Relaxed surfaces of Pd6Si2P (P-6)

Miller indices refer to the conventional cell with roughly a = 6.6 Å, c = 3.6 Å. A slab's termination, or an adsorbate's site, needn't be the most stable one. Unless it was free, the lattice is the bulk crystal's, which may come from another functional.

A (11-21) slab (3 P, 18 Pd and 6 Si atoms), relaxed in RPBE with the first 9 atoms held:
27
Lattice="7.4637 0 0 -1.1165 7.3797 0 0 0 20.3339" pbc="T T F"
P 6.347 4.487 9.562
Si 3.487 6.947 9.562
Pd 1.619 5.161 9.715
Pd 4.86 2.117 9.929
Pd 0.225 2.644 10.138
Pd 2.425 0.594 10.271
Pd 5.97 7.197 10.252
Pd 4.325 4.87 10.697
Si 2.615 3.041 10.772
Si 1.689 4.827 7.297
Pd -0.062 3.039 7.356
P 5.023 2.837 7.568
Pd 2.002 7.211 7.605
Pd 5.913 0.624 7.75
Pd 4.12 5.107 7.73
Pd -0.503 5.879 7.823
Si 0.892 0.901 8.227
Pd 2.661 2.731 8.192
Si 6.44 1.725 12.142
Pd 3.486 7.309 12.082
Pd 6.697 4.264 12.2
P 1.013 6.978 12.487
Pd 1.431 1.928 12.61
Pd 2.112 4.851 12.604
Pd 4.245 2.78 12.687
Si 4.556 5.194 13.067
Pd 6.178 6.98 13.052

A (11-21) slab with C added as an adsorbate (1 C, 3 P, 18 Pd and 6 Si atoms), relaxed in RPBE with the first 14 atoms held:
28
Lattice="7.4637 0 0 -1.1165 7.3797 0 0 0 20.3339" pbc="T T F"
Si 1.689 4.827 6.047
Pd -0.062 3.039 6.106
P 5.023 2.837 6.318
Pd 2.002 7.211 6.355
Pd 5.913 0.624 6.5
Pd 4.12 5.107 6.48
Pd -0.503 5.879 6.573
Pd 2.661 2.731 6.942
Si 0.892 0.901 6.977
P 6.347 4.487 8.312
Si 3.487 6.947 8.312
Pd 1.619 5.161 8.465
Pd 4.86 2.117 8.679
Pd 0.225 2.644 8.888
Pd 5.92 7.191 8.996
Pd 2.406 0.614 9.083
Pd 4.3 4.829 9.374
Si 2.556 3.045 9.573
Si 6.329 1.61 10.835
Pd 3.473 7.183 10.803
Pd 6.663 4.16 11.227
Pd 4.183 2.651 11.416
Pd 2.101 4.646 11.431
Pd 1.203 1.94 11.468
P 1.236 7.331 11.535
C 0.409 5.825 11.648
Si 4.446 5.042 11.832
Pd 6.04 6.813 11.821

A (11-21) slab with C added as an adsorbate (1 C, 3 P, 18 Pd and 6 Si atoms), relaxed in RPBE with the first 14 atoms held:
28
Lattice="7.4637 0 0 -1.1165 7.3797 0 0 0 20.3339" pbc="T T F"
Si 1.689 4.827 6.047
Pd -0.062 3.039 6.106
P 5.023 2.837 6.318
Pd 2.002 7.211 6.355
Pd 5.913 0.624 6.5
Pd 4.12 5.107 6.48
Pd -0.503 5.879 6.573
Pd 2.661 2.731 6.942
Si 0.892 0.901 6.977
P 6.347 4.487 8.312
Si 3.487 6.947 8.312
Pd 1.619 5.161 8.465
Pd 4.86 2.117 8.679
Pd 0.225 2.644 8.888
Pd 2.407 0.642 9.015
Pd 5.931 7.153 8.985
Pd 4.268 4.831 9.368
Si 2.549 3.061 9.576
Si 6.368 1.555 10.786
Pd 3.483 7.188 10.834
Pd 6.51 4.029 10.991
Pd 1.264 1.912 11.423
Pd 4.075 2.492 11.49
Pd 2.055 4.698 11.49
C 2.901 0.691 11.81
Si 4.451 5.011 11.802
Pd 6.146 6.82 11.808
P 0.975 6.639 12.322

A (11-21) slab (3 P, 18 Pd and 6 Si atoms), relaxed in RPBE with the first 14 atoms held:
27
Lattice="7.4637 0 0 -1.1165 7.3797 0 0 0 20.3339" pbc="T T F"
Si 1.689 4.827 6.047
Pd -0.062 3.039 6.106
P 5.023 2.837 6.318
Pd 2.002 7.211 6.355
Pd 5.913 0.624 6.5
Pd 4.12 5.107 6.48
Pd -0.503 5.879 6.573
Pd 2.661 2.731 6.942
Si 0.892 0.901 6.977
P 6.347 4.487 8.312
Si 3.487 6.947 8.312
Pd 1.619 5.161 8.465
Pd 4.86 2.117 8.679
Pd 0.225 2.644 8.888
Pd 5.933 7.195 8.957
Pd 2.399 0.588 9.082
Pd 4.277 4.868 9.333
Si 2.558 3.095 9.623
Pd 3.478 7.327 10.823
Si 6.417 1.743 10.877
Pd 6.661 4.304 10.882
P 1.01 7.032 11.298
Pd 1.388 1.967 11.419
Pd 4.228 2.811 11.436
Pd 2.089 4.894 11.391
Si 4.535 5.222 11.743
Pd 6.167 7 11.767

A (11-21) slab with CH3 added as an adsorbate (1 C, 3 H, 3 P, 18 Pd and 6 Si atoms), relaxed in RPBE with the first 14 atoms held:
31
Lattice="7.4637 0 0 -1.1165 7.3797 0 0 0 20.3339" pbc="T T F"
Si 1.689 4.827 6.047
Pd -0.062 3.039 6.106
P 5.023 2.837 6.318
Pd 2.002 7.211 6.355
Pd 5.913 0.624 6.5
Pd 4.12 5.107 6.48
Pd -0.503 5.879 6.573
Pd 2.661 2.731 6.942
Si 0.892 0.901 6.977
P 6.347 4.487 8.312
Si 3.487 6.947 8.312
Pd 1.619 5.161 8.465
Pd 4.86 2.117 8.679
Pd 0.225 2.644 8.888
Pd 5.942 7.197 8.919
Pd 2.425 0.597 9.094
Pd 4.297 4.89 9.432
Si 2.567 3.119 9.594
Pd 3.528 7.309 10.849
Si 6.413 1.745 10.876
Pd 6.641 4.254 10.946
Pd 2.078 4.89 11.348
P 1.123 7.092 11.347
Pd 1.389 1.999 11.403
Pd 4.194 2.791 11.408
Pd 6.256 6.999 11.639
Si 4.568 5.216 12.022
C 4.454 5.207 13.952
H 4.459 4.174 14.329
H 3.527 5.701 14.279
H 5.313 5.74 14.387
